Relaxed structures: P-6m2 WC(10-10) on Pnma BaI2(100)

13 cells of WC(10-10) on 2 of BaI2(100), with [2-429] along [010]; the film is strained by +4.0% and +1.6% in the plane and −1.7% along its normal. The learned potential PET-MAD placed the film on the substrate, for up to three pairs of terminations. DFT then relaxed up to 6 Å on each side of the interface, with the rest of the substrate held and the rest of the film rigid, and the same atoms of each slab alone.

The interface (20 Ba, 65 C, 40 I and 65 W atoms), relaxed in r2SCAN+rVV10:
190
Lattice="10.5702 0 0 0 10.6961 0 0 0 48" pbc="T T F"
I 1.314 3.275 7.09
I 6.599 3.275 7.09
I 1.319 9.797 7.378
I 6.604 9.797 7.378
Ba 3.964 1.342 8.569
Ba 9.249 1.342 8.569
Ba 1.319 6.674 8.921
Ba 6.604 6.674 8.921
I 3.966 4.678 9.738
I 9.251 4.678 9.738
I 3.97 8.885 10.618
I 9.255 8.885 10.618
I 1.318 1.715 11.187
I 6.604 1.715 11.187
I 1.321 6.096 12.29
I 6.606 6.096 12.29
Ba 1.321 9.416 13.223
Ba 6.606 9.416 13.223
Ba 3.964 4.068 13.255
Ba 9.249 4.068 13.255
I 3.964 0.748 14.188
I 9.249 0.748 14.188
I 3.964 7.145 15.225
I 9.249 7.145 15.225
I 1.321 3.551 15.701
I 6.606 3.551 15.701
I 1.321 9.948 16.738
I 6.606 9.948 16.738
Ba 3.964 1.28 17.703
Ba 9.249 1.28 17.703
Ba 1.321 6.629 17.671
Ba 6.606 6.629 17.671
I 3.964 4.6 18.636
I 9.249 4.6 18.636
I 3.964 8.899 19.673
I 9.249 8.899 19.673
I 1.321 1.797 20.149
I 6.606 1.797 20.149
I 1.321 6.096 21.186
I 6.606 6.096 21.186
Ba 1.321 9.416 22.119
Ba 6.606 9.416 22.119
Ba 3.964 4.068 22.151
Ba 9.249 4.068 22.151
I 3.964 0.748 23.083
I 9.249 0.748 23.083
I 3.998 7.163 24.085
I 9.183 7.272 24.087
I 1.121 3.54 24.528
I 6.828 3.604 24.591
I 1.419 10.121 25.703
I 6.456 10.09 25.895
Ba 1.256 6.495 26.346
Ba 9.222 1.336 26.464
Ba 6.607 6.53 26.606
I 3.934 4.229 27.264
Ba 3.852 0.837 27.659
I 9.276 4.536 27.759
I 9.406 8.618 28.014
I 3.771 8.032 28.064
C 10.476 0.162 30.539
C 6.38 0.969 30.524
C 2.334 1.798 30.464
C 8.825 2.579 30.515
C 7.179 5.085 30.534
C 1.517 8.383 30.536
C 3.963 10.066 30.462
C 4.782 3.415 30.552
C 0.72 4.256 30.562
C 3.134 5.881 30.551
C 9.669 6.708 30.566
C 5.626 7.536 30.554
C 7.981 9.213 30.587
W 8.435 0.567 31.108
W 4.365 1.387 31.141
W 0.302 2.196 31.101
W 6.795 3.016 31.106
W 2.727 3.83 31.107
W 9.236 4.659 31.071
W 5.173 5.481 31.11
W 1.107 6.313 31.104
W 7.593 7.116 31.114
W 3.552 7.961 31.054
W 10.063 8.784 31.078
W 5.983 9.627 31.108
W 1.934 10.421 31.09
C 3.134 0.548 32.808
C 9.647 1.377 32.81
C 5.586 2.204 32.818
C 1.52 3.019 32.803
C 8.034 3.85 32.787
C 3.96 4.672 32.808
C 10.456 5.489 32.801
C 6.402 6.319 32.813
C 2.339 7.14 32.794
C 8.836 7.958 32.795
C 4.754 8.78 32.782
C 0.692 9.592 32.794
C 7.205 10.429 32.812
W 5.175 0.141 33.61
W 1.109 0.964 33.606
W 7.616 1.787 33.608
W 3.546 2.612 33.614
W 10.055 3.433 33.602
W 5.989 4.258 33.608
W 1.923 5.08 33.608
W 8.429 5.899 33.606
W 4.362 6.728 33.603
W 0.298 7.548 33.604
W 6.8 8.37 33.61
W 2.733 9.193 33.6
W 9.242 10.015 33.605
C 10.461 0.141 35.271
C 6.395 0.964 35.271
C 2.33 1.787 35.271
C 8.835 2.61 35.271
C 4.769 3.433 35.271
C 0.704 4.255 35.271
C 7.208 5.078 35.271
C 3.143 5.901 35.271
C 9.648 6.724 35.271
C 5.582 7.547 35.271
C 1.517 8.369 35.271
C 8.021 9.192 35.271
C 3.956 10.015 35.271
W 8.427 0.555 36.09
W 4.362 1.378 36.09
W 0.296 2.201 36.09
W 6.801 3.023 36.09
W 2.735 3.846 36.09
W 9.24 4.669 36.09
W 5.175 5.492 36.09
W 1.109 6.315 36.09
W 7.614 7.137 36.09
W 3.549 7.96 36.09
W 10.053 8.783 36.09
W 5.988 9.606 36.09
W 1.922 10.429 36.09
C 3.138 0.553 37.741
C 9.643 1.376 37.741
C 5.577 2.199 37.741
C 1.512 3.022 37.741
C 8.016 3.844 37.741
C 3.951 4.667 37.741
C 10.456 5.49 37.741
C 6.39 6.313 37.741
C 2.325 7.135 37.741
C 8.829 7.958 37.741
C 4.764 8.781 37.741
C 0.699 9.604 37.741
C 7.203 10.427 37.741
W 5.173 0.145 38.581
W 1.108 0.968 38.581
W 7.613 1.79 38.581
W 3.547 2.613 38.581
W 10.052 3.436 38.581
W 5.987 4.259 38.581
W 1.921 5.082 38.581
W 8.426 5.904 38.581
W 4.36 6.727 38.581
W 0.295 7.55 38.581
W 6.8 8.373 38.581
W 2.734 9.195 38.581
W 9.239 10.018 38.581
C 10.457 0.145 40.282
C 6.392 0.967 40.282
C 2.326 1.79 40.282
C 8.831 2.613 40.282
C 4.765 3.436 40.282
C 0.7 4.259 40.282
C 7.205 5.081 40.282
C 3.139 5.904 40.282
C 9.644 6.727 40.282
C 5.579 7.55 40.282
C 1.513 8.373 40.282
C 8.018 9.195 40.282
C 3.952 10.018 40.282
W 8.426 0.557 40.95
W 4.361 1.38 40.95
W 0.295 2.202 40.95
W 6.8 3.025 40.95
W 2.734 3.848 40.95
W 9.239 4.671 40.95
W 5.174 5.493 40.95
W 1.108 6.316 40.95
W 7.613 7.139 40.95
W 3.547 7.962 40.95
W 10.052 8.785 40.95
W 5.987 9.607 40.95
W 1.921 10.43 40.95

The strained slab of P-6m2 WC(10-10) alone (65 C and 65 W atoms), relaxed in r2SCAN+rVV10:
130
Lattice="10.5702 0 0 0 10.6961 0 0 0 24" pbc="T T F"
C 10.438 0.132 6.8
C 6.373 0.954 6.8
C 2.307 1.777 6.8
C 8.812 2.6 6.8
C 4.746 3.423 6.8
C 0.681 4.245 6.8
C 7.186 5.068 6.8
C 3.12 5.891 6.799
C 9.625 6.714 6.8
C 5.559 7.537 6.8
C 1.494 8.359 6.8
C 7.999 9.182 6.799
C 3.933 10.005 6.8
W 8.403 0.542 7.361
W 4.338 1.365 7.361
W 0.272 2.187 7.361
W 6.777 3.01 7.361
W 2.711 3.833 7.361
W 9.216 4.656 7.361
W 5.151 5.479 7.361
W 1.085 6.301 7.361
W 7.59 7.124 7.361
W 3.524 7.947 7.361
W 10.03 8.77 7.361
W 5.964 9.592 7.361
W 1.899 10.415 7.361
C 3.118 0.542 9.062
C 9.623 1.365 9.062
C 5.557 2.187 9.062
C 1.492 3.01 9.062
C 7.997 3.833 9.062
C 3.931 4.656 9.062
C 10.436 5.478 9.062
C 6.371 6.301 9.062
C 2.305 7.124 9.062
C 8.81 7.947 9.062
C 4.745 8.77 9.062
C 0.679 9.592 9.062
C 7.184 10.415 9.062
W 5.152 0.131 9.866
W 1.087 0.954 9.866
W 7.592 1.777 9.866
W 3.526 2.6 9.866
W 10.031 3.422 9.866
W 5.965 4.245 9.866
W 1.9 5.068 9.866
W 8.405 5.891 9.866
W 4.339 6.714 9.866
W 0.274 7.536 9.866
W 6.778 8.359 9.866
W 2.713 9.182 9.866
W 9.218 10.005 9.866
C 10.437 0.13 11.53
C 6.372 0.953 11.53
C 2.306 1.776 11.53
C 8.811 2.599 11.53
C 4.745 3.421 11.53
C 0.68 4.244 11.53
C 7.185 5.067 11.53
C 3.119 5.89 11.53
C 9.624 6.712 11.53
C 5.559 7.535 11.53
C 1.493 8.358 11.53
C 7.998 9.181 11.53
C 3.932 10.004 11.53
W 8.403 0.544 12.349
W 4.338 1.367 12.349
W 0.272 2.189 12.349
W 6.777 3.012 12.349
W 2.712 3.835 12.349
W 9.216 4.658 12.349
W 5.151 5.481 12.349
W 1.085 6.303 12.349
W 7.59 7.126 12.349
W 3.525 7.949 12.349
W 10.03 8.772 12.349
W 5.964 9.594 12.349
W 1.899 10.417 12.349
C 3.114 0.542 13.999
C 9.619 1.365 13.999
C 5.553 2.188 13.999
C 1.488 3.01 13.999
C 7.993 3.833 13.999
C 3.927 4.656 13.999
C 10.432 5.479 13.999
C 6.366 6.301 13.999
C 2.301 7.124 13.999
C 8.806 7.947 13.999
C 4.74 8.77 13.999
C 0.675 9.592 13.999
C 7.18 10.415 13.999
W 5.15 0.133 14.839
W 1.084 0.956 14.839
W 7.589 1.779 14.839
W 3.524 2.602 14.839
W 10.028 3.425 14.839
W 5.963 4.247 14.839
W 1.897 5.07 14.839
W 8.402 5.893 14.839
W 4.337 6.716 14.839
W 0.271 7.538 14.839
W 6.776 8.361 14.839
W 2.711 9.184 14.839
W 9.215 10.007 14.839
C 10.433 0.133 16.54
C 6.368 0.956 16.54
C 2.302 1.779 16.54
C 8.807 2.602 16.54
C 4.742 3.424 16.54
C 0.676 4.247 16.54
C 7.181 5.07 16.54
C 3.115 5.893 16.54
C 9.62 6.716 16.54
C 5.555 7.538 16.54
C 1.489 8.361 16.54
C 7.994 9.184 16.54
C 3.929 10.007 16.54
W 8.402 0.545 17.209
W 4.337 1.368 17.209
W 0.271 2.191 17.209
W 6.776 3.014 17.209
W 2.711 3.837 17.209
W 9.215 4.659 17.209
W 5.15 5.482 17.209
W 1.085 6.305 17.209
W 7.589 7.128 17.209
W 3.524 7.95 17.209
W 10.029 8.773 17.209
W 5.963 9.596 17.209
W 1.898 10.419 17.209

The interface (20 Ba, 65 C, 40 I and 65 W atoms), relaxed in r2SCAN+rVV10:
190
Lattice="10.5702 0 0 0 10.6961 0 0 0 48" pbc="T T F"
I 3.967 7.319 6.508
I 9.253 7.319 6.508
I 1.327 10.52 7.41
I 6.612 10.52 7.41
Ba 1.323 7.028 8.587
Ba 6.608 7.028 8.587
Ba 3.968 1.18 9.018
Ba 9.253 1.18 9.018
I 3.965 4.558 9.461
I 9.25 4.558 9.461
I 3.965 8.873 10.695
I 9.25 8.873 10.695
I 1.325 1.843 11.303
I 6.61 1.843 11.303
I 1.321 6.096 12.185
I 6.606 6.096 12.185
Ba 3.964 4.068 13.15
Ba 9.249 4.068 13.15
Ba 1.321 9.416 13.117
Ba 6.606 9.416 13.117
I 3.964 0.748 14.082
I 9.249 0.748 14.082
I 3.964 7.145 15.119
I 9.249 7.145 15.119
I 1.321 3.551 15.595
I 6.606 3.551 15.595
I 1.321 9.948 16.632
I 6.606 9.948 16.632
Ba 3.964 1.28 17.597
Ba 9.249 1.28 17.597
Ba 1.321 6.629 17.565
Ba 6.606 6.629 17.565
I 3.964 4.6 18.53
I 9.249 4.6 18.53
I 3.964 8.899 19.567
I 9.249 8.899 19.567
I 1.321 1.797 20.043
I 6.606 1.797 20.043
I 1.321 6.096 21.08
I 6.606 6.096 21.08
Ba 3.964 4.068 22.045
Ba 9.249 4.068 22.045
Ba 1.321 9.416 22.013
Ba 6.606 9.416 22.013
I 3.964 0.748 22.978
I 9.249 0.748 22.978
I 3.943 7.366 23.792
I 9.248 7.356 23.788
I 1.32 3.514 24.443
I 6.639 3.647 24.512
I 1.316 10.137 25.721
Ba 1.295 6.728 25.884
Ba 4.153 1.7 26.28
I 6.64 9.771 26.265
Ba 9.148 1.664 26.407
I 3.574 4.993 27.585
I 9.643 4.94 27.655
Ba 6.564 6.383 28.303
I 6.565 2.604 28.44
I 1.672 1.373 28.764
C 1.878 1.566 30.959
C 6.785 4.884 31.018
C 5.157 7.315 30.982
C 8.424 2.377 31.133
C 4.298 3.204 31.098
C 0.271 4.038 31.114
C 9.188 6.511 31.098
C 1.091 8.136 31.117
C 7.585 8.972 31.09
C 3.521 9.807 31.105
C 10.034 10.619 31.12
C 5.945 0.727 31.158
C 2.712 5.684 31.16
W 6.36 2.813 31.645
W 7.998 0.324 31.689
W 3.951 1.158 31.683
W 10.394 1.969 31.691
W 2.312 3.644 31.684
W 8.799 4.456 31.667
W 4.753 5.268 31.67
W 0.682 6.092 31.684
W 7.186 6.924 31.705
W 3.129 7.736 31.667
W 9.618 8.556 31.68
W 5.556 9.377 31.673
W 1.478 10.175 31.681
C 2.705 0.332 33.357
C 9.208 1.155 33.385
C 5.154 1.981 33.367
C 1.079 2.796 33.359
C 7.577 3.623 33.355
C 3.517 4.445 33.379
C 10.026 5.265 33.374
C 5.953 6.087 33.369
C 1.893 6.912 33.377
C 8.404 7.74 33.385
C 4.335 8.559 33.363
C 0.276 9.379 33.377
C 6.772 10.206 33.38
W 0.676 0.742 34.177
W 7.178 1.567 34.177
W 3.112 2.388 34.176
W 9.617 3.211 34.18
W 5.555 4.034 34.173
W 1.488 4.858 34.18
W 7.992 5.677 34.179
W 3.93 6.503 34.176
W 10.431 7.326 34.183
W 6.364 8.149 34.183
W 2.301 8.97 34.178
W 8.804 9.794 34.182
W 4.741 10.616 34.178
C 5.96 0.741 35.844
C 1.895 1.564 35.844
C 8.399 2.387 35.844
C 4.334 3.21 35.844
C 0.268 4.032 35.844
C 6.773 4.855 35.844
C 2.708 5.678 35.844
C 9.212 6.501 35.844
C 5.147 7.323 35.844
C 1.081 8.146 35.844
C 7.586 8.969 35.844
C 3.521 9.792 35.844
C 10.026 10.615 35.844
W 7.992 0.332 36.663
W 3.926 1.155 36.663
W 10.431 1.978 36.663
W 6.366 2.8 36.663
W 2.3 3.623 36.663
W 8.805 4.446 36.663
W 4.739 5.269 36.663
W 0.674 6.092 36.663
W 7.179 6.914 36.663
W 3.113 7.737 36.663
W 9.618 8.56 36.663
W 5.553 9.383 36.663
W 1.487 10.206 36.663
C 2.703 0.33 38.313
C 9.207 1.153 38.313
C 5.142 1.976 38.313
C 1.076 2.798 38.313
C 7.581 3.621 38.313
C 3.516 4.444 38.313
C 10.021 5.267 38.313
C 5.955 6.09 38.313
C 1.89 6.912 38.313
C 8.394 7.735 38.313
C 4.329 8.558 38.313
C 0.263 9.381 38.313
C 6.768 10.203 38.313
W 0.673 0.745 39.153
W 7.178 1.567 39.153
W 3.112 2.39 39.153
W 9.617 3.213 39.153
W 5.551 4.036 39.153
W 1.486 4.858 39.153
W 7.991 5.681 39.153
W 3.925 6.504 39.153
W 10.43 7.327 39.153
W 6.364 8.149 39.153
W 2.299 8.972 39.153
W 8.804 9.795 39.153
W 4.738 10.618 39.153
C 5.956 0.744 40.854
C 1.891 1.567 40.854
C 8.396 2.39 40.854
C 4.33 3.213 40.854
C 0.265 4.035 40.854
C 6.769 4.858 40.854
C 2.704 5.681 40.854
C 9.209 6.504 40.854
C 5.143 7.327 40.854
C 1.078 8.149 40.854
C 7.583 8.972 40.854
C 3.517 9.795 40.854
C 10.022 10.618 40.854
W 7.991 0.334 41.522
W 3.925 1.157 41.522
W 10.43 1.979 41.522
W 6.365 2.802 41.522
W 2.299 3.625 41.522
W 8.804 4.448 41.522
W 4.738 5.27 41.522
W 0.673 6.093 41.522
W 7.178 6.916 41.522
W 3.112 7.739 41.522
W 9.617 8.562 41.522
W 5.552 9.384 41.522
W 1.486 10.207 41.522
